Relaxed structures: amorphous Hf47Al40La13 oxynitride with 27% N

A learned potential made each cell by melting and quenching, and DFT then relaxed it at 0 K.

A cell of the glass, with its volume free (Al16Hf19La5N17O44), relaxed in r2SCAN+rVV10:
101
Lattice="10.8589 0 0 0 10.8589 0 0 0 10.8589" pbc="T T T"
La 9.202 4.637 0.233
O 2.85 7.076 0.336
O 6.155 9.819 0.374
O 2.948 10.225 0.37
Hf 4.788 0.38 0.453
O 6.893 5.049 0.471
Al 0.955 6.36 0.728
N 9.266 9.378 0.681
N 5.412 2.349 1.183
Al 7.244 2.211 1.302
Al 7.668 9.876 1.301
O 1.14 8.724 1.408
O 10.192 6.427 1.53
O 2.645 3.111 1.592
O 0.9 0.325 1.73
Al 10.572 9.822 1.803
O 7.831 0.669 1.894
N 5.065 6.412 1.987
Al 3.3 6.723 2.009
O 10.709 3.63 2.089
N 1.742 5.893 2.438
N 8.02 3.387 2.467
Al 1.466 4.084 2.515
Hf 6.3 4.767 2.493
N 4.209 0.298 2.604
O 7.206 8.776 2.608
Hf 2.454 10.052 2.746
Hf 4.119 2.386 2.848
O 3.452 8.219 2.975
O 9.653 10.208 3.291
Al 9.532 3.803 3.372
Hf 0.022 6.878 3.42
Hf 5.589 7.544 3.684
Hf 8.491 1.228 3.812
O 4.901 3.98 3.754
N 6.985 6.161 3.778
O 0.995 8.806 3.867
Al 8.24 9.145 4.044
O 1.841 3.33 4.059
O 9.728 5.378 4.066
N 6.6 1.495 4.276
Hf 5.214 10.814 4.527
O 1.203 0.531 4.627
N 9.795 2.62 4.844
Al 0.73 2.25 4.912
N 9.421 7.965 4.858
O 6.465 9.168 4.863
N 3.366 9.967 4.924
O 4.002 1.757 5.008
Hf 2.662 8.061 5.049
O 1.257 6.366 5.057
Hf 8.242 6.225 5.302
O 8.667 10.602 5.325
N 4.362 6.933 5.415
Hf 10.738 9.828 5.365
Al 2.73 0.679 5.781
O 7.451 4.117 5.751
La 3.182 4.486 5.8
Hf 6.16 2.482 6.059
O 1.666 2.293 6.452
O 5.657 0.48 6.606
N 1.271 8.615 6.554
O 9.693 5.475 6.736
Hf 9.027 3.562 6.86
Hf 0.503 6.709 6.917
N 7.239 7.037 6.996
O 10.814 0.051 7.134
O 4.887 3.551 7.129
La 7.615 9.544 7.113
Hf 5.266 7.27 7.285
O 7.66 2.103 7.537
N 2.832 0.146 7.596
N 2.025 5.619 7.613
O 9.749 7.735 7.898
O 5.376 9.157 7.974
Al 1.993 9.417 8.021
Al 4.645 10.835 7.994
O 10.258 2.582 8.106
Hf 1.072 1.345 8.163
Al 8.492 6.398 8.231
O 8.312 4.653 8.67
N 5.013 6.182 8.954
O 2.886 8.233 8.977
O 8.638 10.255 9.002
Hf 8.928 1.348 9.17
Hf 2.99 6.024 9.316
O 5.064 0.947 9.403
La 5.804 3.672 9.424
O 1.015 9.896 9.575
Hf 9.848 8.624 9.81
O 8.363 7.124 9.897
O 2.113 1.82 10.02
O 3.628 4.185 9.976
O 10.623 1.112 10.106
O 0.609 7.388 10.129
O 7.911 2.392 10.513
Al 2.042 8.633 10.594
Al 2.298 3.415 10.739
O 1.153 4.787 10.677
La 6.122 7.25 10.809
Al 1.287 0.455 10.854

A cell of the glass, with its volume free (Al16Hf18La6N16O45), relaxed in r2SCAN+rVV10:
101
Lattice="10.9891 0 0 0 10.9891 0 0 0 10.9891" pbc="T T T"
O 4.787 1.435 0.095
Hf 6.473 6.104 0.12
Hf 3.445 7.576 0.137
O 5.698 7.961 0.268
O 3.83 9.784 0.424
Hf 2.985 0.648 0.586
N 9.904 9.157 0.568
N 1.446 7.474 0.731
Al 5.595 9.655 0.765
Hf 8.687 10.824 0.767
N 9.858 3.843 0.887
O 4.43 5.866 0.916
O 6.92 4.491 1.331
O 8.055 6.732 1.26
Hf 0.729 3.278 1.363
Al 0.604 9.015 1.38
O 1.305 10.64 1.447
O 4.159 3.505 1.885
O 1.712 4.894 1.923
La 6.251 2.344 2.097
Hf 8.655 4.83 2.246
Al 0.997 6.567 2.349
O 10.236 6.293 2.359
O 3.866 7.897 2.438
O 5.653 10.342 2.452
N 8.271 0.663 2.591
O 2.902 1.22 2.689
O 0.227 1.921 2.783
Hf 3.777 5.213 2.775
Al 1.302 0.541 2.945
Hf 8.504 7.648 3.047
N 0.874 8.446 3.176
Al 4.913 9.008 3.356
N 8.191 3.333 3.598
Al 2.604 8.132 3.706
O 2.245 6.376 3.81
N 6.599 8.333 3.806
Hf 9.491 1.86 3.961
N 9.13 9.335 4.001
Al 3.55 2.113 4.071
Hf 7.418 10.411 4.058
O 5.275 2.408 4.184
O 5.226 5.547 4.224
N 8.298 6.06 4.25
O 3.149 3.834 4.421
O 0.941 10.964 4.521
N 3.555 9.399 4.653
Hf 10.904 9.147 4.793
O 8.421 0.782 5.307
Hf 8.49 4.335 5.384
Hf 6.494 6.943 5.366
N 10.315 3.306 5.462
O 3.073 1.352 5.593
Hf 4.987 3.965 5.624
La 1.495 5.022 5.792
O 6.151 10.546 5.82
Al 2.342 10.686 5.777
O 10.793 7.418 5.948
Al 4.673 9.508 6.161
O 6.658 4.997 6.421
O 7.88 7.777 6.631
O 0.871 9.736 6.598
O 5.491 2.357 6.742
N 5.21 7.837 6.745
O 3.8 4.967 6.877
O 2.145 7.119 6.921
Hf 7.206 1.045 6.969
Al 9.4 7.066 6.998
O 8.11 2.9 7.087
O 9.231 5.329 7.148
N 3.546 10.487 7.261
Al 4.176 1.285 7.367
Al 0.827 8.137 7.466
Hf 10.294 3.24 7.573
O 0.823 4.384 7.834
Hf 3.796 6.751 7.843
O 8.35 10.76 8.06
O 0.305 1.612 8.243
O 3.265 2.364 8.429
Hf 7.523 4.771 8.425
O 10.194 7.897 8.353
O 5.763 0.663 8.484
La 6.815 8.796 8.619
Al 2.953 9.76 8.827
O 1.457 8.842 8.968
La 10.55 10.463 8.968
Al 1.792 1.837 9.164
O 4.092 8.441 9.204
O 9.091 3.732 9.261
N 7.712 6.559 9.438
O 5.963 4.566 9.648
O 2.228 0.167 9.702
O 3.274 6.084 9.67
Al 6.234 0.946 10.144
La 3.836 3.91 10.411
La 10.027 6.915 10.627
O 9.824 1.092 10.676
Al 9.031 2.702 10.679
O 7.394 2.093 10.812
N 6.939 10.358 10.78
N 1.852 2.438 10.92

A cell of the glass, with its volume free (Al15Hf19La5N16O44), relaxed in r2SCAN+rVV10:
99
Lattice="10.9228 0 0 0 10.9228 0 0 0 10.9228" pbc="T T T"
Hf 3.807 2.197 0.447
Al 5.959 6.598 0.383
O 2.174 0.896 0.514
O 2.003 5.292 0.49
O 9.641 2.203 0.563
Hf 8.906 8.281 0.785
La 7.123 0.573 1.067
Hf 0.184 5.886 1.096
Hf 2.913 9.979 1.114
O 4.498 0.419 1.371
N 7.211 7.367 1.466
N 7.387 3.691 1.651
O 4.683 6.487 1.657
Al 9.043 3.078 1.982
O 1.209 9.486 2.024
La 0.519 1.074 2.121
N 4.237 3.37 2.092
O 10.021 4.562 2.27
Hf 3.19 5.222 2.274
O 9.928 7.315 2.297
N 1.495 3.211 2.554
O 3.973 9.241 2.662
O 6.521 9.811 2.737
Al 5.981 3.237 2.817
O 1.312 6.205 2.807
Hf 5.59 7.99 2.9
O 6.361 1.512 2.974
O 9.287 1.842 3.166
O 9.807 10.076 3.177
Hf 4.961 0.082 3.436
La 8.121 5.695 3.397
Hf 0.159 8.574 3.49
O 2.446 0.597 3.723
Hf 0.599 4.527 3.884
Hf 2.946 2.66 3.97
O 6.134 4.497 4.071
Al 9.363 0.493 4.272
N 3.146 4.763 4.321
O 4.182 7.195 4.275
O 6.746 7.218 4.41
O 4.67 1.77 4.733
O 9.715 4.528 4.941
O 0.006 0.771 5.082
O 9.894 8.024 5.182
N 1.558 9.012 5.171
N 5.145 9.933 5.303
Al 1.656 10.905 5.294
O 8.103 0.119 5.387
N 1.406 3.078 5.371
Hf 4.854 5.499 5.352
N 0.94 6.037 5.716
Hf 3.668 8.548 5.718
La 7.552 8.806 5.858
Al 2.116 4.652 6.116
Al 0.482 7.77 6.138
Al 4.935 0.746 6.154
O 3.149 0.417 6.348
Al 10.416 5.183 6.438
Hf 0.15 2.17 6.746
O 8.965 2.369 6.759
O 3.663 4.524 6.844
O 4.645 7.096 6.79
O 6.209 4.802 6.919
Al 7.961 0.853 6.993
N 6.22 1.339 7.382
N 0.912 0.448 7.547
Hf 7.787 3.882 7.499
O 0.699 4.168 7.539
N 9.009 5.479 7.541
O 0.094 7.74 7.93
O 6.615 8.905 7.942
N 2.992 8.963 7.854
Al 2.608 10.822 7.944
N 8.838 10.656 8.167
La 4.598 5.475 8.651
O 4.005 0.245 8.992
O 10.675 2.267 9.018
O 2.207 6.17 8.954
Hf 9.745 6.609 9.047
Hf 4.857 9.065 8.953
Hf 10.553 0.208 9.124
Al 5.615 1.035 9.084
Al 7.784 9.578 9.207
Hf 1.756 8.177 9.267
O 8.001 3.421 9.478
Hf 1.472 4.432 9.494
O 8.34 7.855 9.727
O 3.047 3.319 9.807
O 5.332 7.443 9.907
O 0.835 9.813 9.931
O 6.281 10.397 9.893
Al 9.666 3.23 10.061
N 10.426 4.893 10.224
O 6.107 5.113 10.427
N 5.709 2.16 10.506
O 3.27 8.75 10.547
Al 6.771 3.596 10.845
O 10.725 7.461 10.771
O 8.784 10.098 10.915

A cell of the glass, with its volume free (Al16Hf19La5N17O44), relaxed in r2SCAN+rVV10:
101
Lattice="10.9188 0 0 0 10.9188 0 0 0 10.9188" pbc="T T T"
Hf 5.662 1.843 0.129
Al 3.123 3.874 0.141
O 7.26 8.973 0.277
N 8.732 6.361 0.531
N 4.673 0.15 0.57
N 4.948 3.879 0.601
Hf 6.871 5.361 0.74
Hf 0.559 9.456 0.942
Hf 10.476 5.165 0.953
Al 8.783 8.161 0.967
O 9.802 10.849 0.976
O 1.647 4.156 1.082
O 9.097 3.524 1.16
La 3.322 6.946 1.244
N 1.61 0.276 1.255
O 5.955 6.956 1.5
Hf 5.575 9.51 1.476
O 6.356 2.069 2.171
O 1.546 8.244 2.211
Al 7.883 2.996 2.456
N 9.766 8.619 2.454
Hf 4.957 3.641 2.6
O 4.264 8.537 2.724
N 6.944 4.58 2.8
N 0.269 5.761 2.787
Hf 9.109 10.665 2.821
O 7.152 9.666 2.875
N 3.733 5.343 3.025
Hf 1.623 1.044 3.13
Hf 1.777 4.321 3.114
N 3.3 2.428 3.16
Al 0.205 7.575 3.176
O 8.841 1.853 3.329
O 0.566 2.766 3.546
La 6.49 6.975 3.742
O 5.048 10.575 3.787
N 10.772 0.115 4.022
Al 3.617 9.46 4.183
N 2.651 0.067 4.633
Al 6.613 10.192 4.591
Hf 4.337 1.384 4.722
Al 3.955 5.111 4.815
O 5.026 3.572 4.93
O 0.313 7.969 4.913
Hf 10.125 2.054 4.967
O 8.343 10.587 4.954
O 3.072 7.987 5.125
O 2.347 4.617 5.212
O 7.773 5.684 5.205
Hf 6.882 4.025 5.607
O 6.449 8.661 5.585
O 6.221 0.764 5.691
O 5.052 6.135 5.667
Hf 10.309 9.87 5.719
O 8.155 2.535 5.809
O 10.529 3.878 5.905
O 1.246 1.937 6.147
La 9.789 6.207 6.101
Al 1.664 7.887 6.247
Al 1.329 3.752 6.289
Al 8.011 0.796 6.407
O 4.175 9.869 6.372
O 9.054 8.474 6.502
Hf 4.548 7.873 6.668
Hf 2.422 0.201 6.818
N 9.929 0.788 6.798
N 3.946 1.612 6.775
O 1.117 9.5 6.8
O 0.929 6.461 6.986
Al 7.505 8.833 7.316
O 6.43 4.332 7.49
Hf 5.362 0.197 7.67
N 7.386 10.649 7.781
N 3.06 7.496 8.002
Hf 0.239 2.091 8.101
N 1.571 3.83 8.084
O 5.839 8.492 8.131
La 4.196 3.425 8.219
O 8.914 5.761 8.347
O 1.44 0.721 8.743
Al 7.356 5.094 8.767
Hf 1.654 5.811 8.78
O 3.691 10.384 8.764
O 8.126 8.146 8.946
O 5.561 1.727 8.993
Al 3.427 8.708 9.345
O 9.823 2.171 9.526
La 8.908 10.585 9.635
O 6.374 6.204 9.749
Al 9.472 6.945 9.674
Al 6.43 7.987 9.79
O 3.179 5.288 10.005
O 7.458 3.928 10.085
O 3.233 2.33 10.25
N 0.219 6.091 10.151
Hf 2.793 0.383 10.545
O 2.111 9.135 10.484
Al 8.6 2.709 10.58
O 4.745 8.365 10.565
O 10.019 8.587 10.554
O 7.604 1.3 10.844

A cell of the glass, with its volume free (Al17Hf18La5N16O45), relaxed in r2SCAN+rVV10:
101
Lattice="10.7498 0 0 0 10.7498 0 0 0 10.7498" pbc="T T T"
O 5.011 0.581 0.152
Al 4.602 4.953 0.313
O 8.791 6.35 0.335
O 6.379 5.131 0.678
N 2.076 1.25 0.77
O 7.417 9.773 0.926
N 0.597 5.066 0.976
N 1.842 8.269 0.991
O 9.085 3.67 1.08
Al 7.285 3.634 1.333
O 6.268 2.185 1.41
N 3.77 6.124 1.415
La 6.88 7.534 1.429
Hf 1.183 10.145 1.406
Hf 0.466 2.803 1.542
Al 3.71 8.087 1.458
Al 9.597 5.338 1.592
Hf 8.898 0.122 1.694
Hf 3.682 2.18 1.732
Hf 5.971 0.086 2.003
Hf 1.753 6.399 1.993
O 9.944 9.148 1.98
O 5.058 9.09 2.098
O 10.639 1.016 2.532
O 2.064 2.9 2.749
O 4.558 3.774 2.776
O 8.854 6.212 3.002
O 7.567 3.687 3.218
O 6.003 6.51 3.213
N 7.607 0.602 3.282
N 4.587 1.065 3.28
O 3.292 7.647 3.258
O 10.401 3.664 3.456
O 0.671 7.467 3.475
N 2.046 10.242 3.549
Hf 4.25 5.665 3.595
O 2.175 5.327 3.689
Hf 9.607 8.216 3.827
O 7.572 8.353 3.817
Hf 5.889 2.704 3.971
Al 1.985 8.48 4.031
Al 0.577 0.452 4.19
Al 8.934 3.437 4.432
Al 3.672 10.676 4.394
Hf 1.425 3.764 4.58
Hf 7.362 6.011 4.635
N 10.015 10.021 4.844
O 5.743 4.678 4.89
Al 8.373 0.332 5.023
Al 6.462 8.864 5.08
O 4.698 9.237 5.137
N 1.126 1.719 5.387
O 3.889 6.365 5.483
N 8.984 2.015 5.629
O 3.22 3.434 5.573
O 9.668 7.274 5.676
N 8.401 4.625 5.808
O 2.107 8.517 5.794
N 6.118 2.157 5.926
O 3.7 0.625 6.082
O 6.674 7.375 6.089
Al 3.752 7.972 6.098
N 7.191 10.121 6.204
Al 2.653 1.989 6.448
O 0.404 4.243 6.388
Hf 10.629 2.244 6.944
La 0.149 9.047 6.904
Hf 5.555 0.47 7.012
La 4.531 4.811 6.994
Hf 9.74 5.763 7.04
Hf 7.537 2.948 7.105
O 4.155 7.678 7.718
O 0.175 0.441 7.943
O 6.61 4.598 7.925
Hf 7.277 8.441 7.893
N 1.958 2.568 8.068
O 0.584 6.633 8.233
N 8.6 6.899 8.302
O 8.928 1.874 8.357
O 5.97 1.773 8.513
O 8.86 9.515 8.626
O 5.811 9.781 8.557
O 9.393 4.37 8.8
O 3.152 10.648 8.898
Al 9.51 0.288 9.26
La 1.382 4.616 9.257
Al 4.55 7.226 9.294
O 6.33 7.151 9.439
Hf 1.633 0.998 9.478
Hf 7.612 5.488 9.453
O 3.987 5.551 9.454
Al 4.534 10.059 9.752
Al 9.098 2.868 9.971
O 7.323 3.302 10.149
La 10.323 7.898 10.109
O 0.188 2.661 10.209
Al 5.827 2.165 10.255
N 0.131 10.312 10.375
O 4.291 8.473 10.495
O 8.804 1.193 10.736
O 4.355 3.215 10.746

A cell of the glass, with its volume free (Al15Hf19La5N16O44), relaxed in r2SCAN+rVV10:
99
Lattice="10.8627 0 0 0 10.8627 0 0 0 10.8627" pbc="T T T"
O 7.703 2.153 0.26
N 10.858 2.601 0.309
N 3.485 5.483 0.315
O 3.014 2.605 0.369
O 5.079 7.92 0.424
Hf 8.843 8.999 0.645
O 1.832 0.348 0.74
O 9.302 0.235 0.94
Al 10.704 4.201 1.108
N 9.092 4.937 1.176
N 6.962 9.814 1.298
La 2.174 9.033 1.484
Hf 1.628 2.08 1.712
N 5.861 5.837 1.847
Hf 7.233 0.831 2.021
Hf 7.286 4.41 1.973
O 8.295 7.725 2.109
O 10.556 9.181 2.124
Hf 3.92 5.497 2.321
O 6.283 2.659 2.46
O 0.667 3.968 2.641
Al 10.086 10.835 2.58
La 6.078 8.06 2.736
La 9.978 6.666 2.958
N 3.357 7.266 3.03
O 0.498 1.007 3.217
N 2.997 1.959 3.22
O 5.725 0.315 3.387
N 8.683 0.685 3.54
N 8.303 4.713 3.709
Hf 4.864 2.241 3.894
O 4.314 4.308 3.919
O 2.193 9.535 3.974
La 9.884 3.106 4.317
Hf 2.169 0.579 4.457
Hf 2.762 7.785 4.965
O 5.352 8.743 4.969
Al 5.473 10.498 5.013
Al 7.978 5.643 5.236
N 9.267 7.023 5.276
Al 8.568 0.4 5.358
N 4.069 0.755 5.528
O 5.816 3.09 5.55
Al 4.97 4.764 5.519
O 6.31 5.981 5.611
O 1.309 6.53 5.725
O 6.881 0.153 5.912
O 3.921 6.294 5.93
O 8.985 1.975 6.109
O 1.454 0.483 6.335
O 8.893 4.622 6.397
Al 8.978 8.387 6.507
N 9.504 10.169 6.573
O 3.867 3.966 6.801
Hf 5.345 7.666 6.837
N 3.352 8.751 6.764
Hf 10.397 5.998 6.879
Al 3.052 10.605 6.958
O 7.27 8.423 7.074
Hf 4.91 2.209 7.218
O 0.699 4.239 7.153
Hf 2.501 5.402 7.263
Hf 8.543 3.077 7.759
Hf 0.143 0.168 8.022
O 4.19 0.468 8.103
N 9.421 7.361 8.078
La 7.622 10.728 8.111
N 6.765 2.273 8.256
O 6.127 6.456 8.346
O 1.015 6.609 8.377
O 1.994 10.173 8.519
O 5.218 8.873 8.645
O 3.572 6.564 8.737
Al 7.634 7.424 8.7
N 9.605 1.6 8.813
O 1.498 1.713 8.864
Hf 3.187 8.578 8.901
O 9.485 4.489 9.045
O 4.298 2.623 9.138
O 2.382 4.386 9.116
Hf 0.539 3.443 9.246
Al 10.828 7.895 9.303
O 10.417 9.653 9.374
O 7.606 8.985 9.756
Hf 3.12 0.929 9.902
Al 6.155 2.399 10.037
Al 2.075 6.036 10.066
O 7.572 6.39 10.236
Al 3.762 3.872 10.286
O 1.717 7.842 10.318
Al 9.197 5.732 10.413
Hf 5.495 6.15 10.403
Hf 5.705 9.66 10.539
O 3.632 9.843 10.521
O 5.439 0.843 10.607
O 5.671 4.051 10.562
Al 9.392 1.665 10.688
O 0.602 5.165 10.687
O 9.935 7.365 10.767
